Relaxed crystal structures

ReO2 (P21/c), relaxed in r2SCAN:
{"group": "P2_1/c", "cell": {"a": 7.082, "b": 4.837, "c": 5.606, "beta": 100.93}, "sites": [["Re", "2b", 0.5, 0, 0], ["Re", "4e", 0.1623, 0.9977, 0.1454], ["O", "4e", 0.0639, 0.2601, 0.875], ["O", "4e", 0.3976, 0.2432, 0.2369], ["O", "4e", 0.73, 0.2528, 0.0855]]}

AlRe2O6 (P21/c), relaxed in r2SCAN:
{"group": "P2_1/c", "cell": {"a": 7.172, "b": 4.707, "c": 5.523, "beta": 99.47}, "sites": [["Al", "2a", 0, 0, 0], ["Re", "4e", 0.341, 0.006, 0.3678], ["O", "4e", 0.0997, 0.6897, 0.8055], ["O", "4e", 0.2341, 0.1992, 0.0587], ["O", "4e", 0.4283, 0.7237, 0.1637]]}

Os2ReO6 (P21/c), relaxed in r2SCAN:
{"group": "P2_1/c", "cell": {"a": 7.755, "b": 4.551, "c": 5.536, "beta": 91.16}, "sites": [["Re", "2a", 0, 0, 0], ["Os", "4e", 0.3347, -0.0034, 0.326], ["O", "4e", 0.0991, 0.6988, 0.7909], ["O", "4e", 0.2297, 0.1966, 0.0257], ["O", "4e", 0.4355, 0.6915, 0.1253]]}

PbReO3 (Fd-3m), relaxed in r2SCAN:
{"group": "Fd-3m", "origin": 2, "cell": {"a": 10.417}, "sites": [["Re", "16c", 0, 0, 0], ["Pb", "16d", 0.5, 0.5, 0.5], ["O", "48f", 0.318, 0.125, 0.125]]}

ReO2 (Pbcn), relaxed in PBEsol:
{"group": "Pbcn", "cell": {"a": 4.827, "b": 5.615, "c": 4.558}, "sites": [["Re", "4c", 0, 0.1076, 0.25], ["O", "8d", 0.2414, 0.3597, 0.0915]]}

WReO4 (P2/c), relaxed in r2SCAN:
{"group": "P2/c", "cell": {"a": 4.851, "b": 5.676, "c": 4.628, "beta": 90.84}, "sites": [["Re", "2e", 0, 0.1057, 0.25], ["W", "2f", 0.5, 0.6059, 0.25], ["O", "4g", 0.2444, 0.3573, 0.0984], ["O", "4g", 0.2525, 0.1416, 0.5944]]}
